Relaxed point defects in Nb6C5 (C2/m)

Each is one defect in a periodic cell, named by the atoms that it adds and removes. Nearby atoms may have rearranged, and its site needn't be the most stable one. Unless it was free, the lattice is the bulk crystal's, which may come from another functional.

One interstitial Ne atom (C30Nb36Ne), relaxed in r2SCAN with the lattice free:
67
Lattice="0 9.544 0 8.2821 -4.772 -0.0111 3.6947 0 -10.3635" pbc="T T T"
C 3.698 3.22 -10.356
C 6.408 4.771 -10.357
C 3.698 6.322 -10.356
Nb 7.459 -0.001 -9.191
Nb 4.7 4.771 -9.152
Nb 10.233 4.771 -9.211
Nb 10.057 -1.684 -9.111
Nb 4.556 1.684 -9.101
Nb 10.057 1.682 -9.111
Nb 7.303 3.063 -9.107
Nb 7.303 6.479 -9.107
Nb 4.556 7.857 -9.101
C 11.032 -3.191 -7.826
C 8.279 -1.573 -7.812
C 8.279 1.571 -7.812
C 5.526 3.188 -7.798
C 11.032 3.188 -7.826
C 5.526 6.353 -7.798
Nb 9.255 -3.065 -6.517
Nb 6.501 -1.684 -6.513
Nb 3.576 -0.001 -6.462
Nb 6.501 1.682 -6.513
Nb 3.719 3.086 -6.512
Nb 9.255 3.063 -6.517
Nb 3.719 6.456 -6.512
Nb 9.098 -0.001 -6.433
Nb 6.324 4.771 -6.413
C 4.578 -1.552 -5.257
C 4.578 1.55 -5.257
C 10.15 4.771 -5.268
C 10.117 -1.587 -5.228
C 7.364 -0.001 -5.223
C 10.117 1.585 -5.228
C 7.352 3.182 -5.21
C 4.603 4.771 -5.2
C 7.352 6.36 -5.21
Nb 8.517 4.771 -4.1
Nb 5.633 -0.001 -4.015
Nb 5.395 2.956 -4.022
Nb 2.876 4.771 -3.997
Nb 5.395 6.585 -4.022
Nb 8.22 -1.7 -3.944
Nb 2.699 1.699 -3.95
Nb 8.22 1.698 -3.944
Nb 2.699 7.843 -3.95
C 9.186 -3.2 -2.636
C 6.431 -1.588 -2.63
C 6.431 1.586 -2.63
C 3.676 3.198 -2.624
C 9.186 3.198 -2.636
Ne 6.435 4.771 -2.634
C 3.676 6.344 -2.624
Nb 4.643 -1.7 -1.317
Nb 1.704 -0.001 -1.253
Nb 4.643 1.698 -1.317
Nb 1.882 3.071 -1.299
Nb 1.882 6.471 -1.299
Nb 7.467 -2.959 -1.238
Nb 7.23 -0.001 -1.246
Nb 7.467 2.957 -1.238
Nb 4.348 4.771 -1.161
C 5.511 3.182 -0.051
C 8.26 4.771 -0.06
C 5.511 6.36 -0.051
C 5.498 -0.001 -0.037
C 2.746 1.585 -0.032
C 2.746 7.957 -0.032
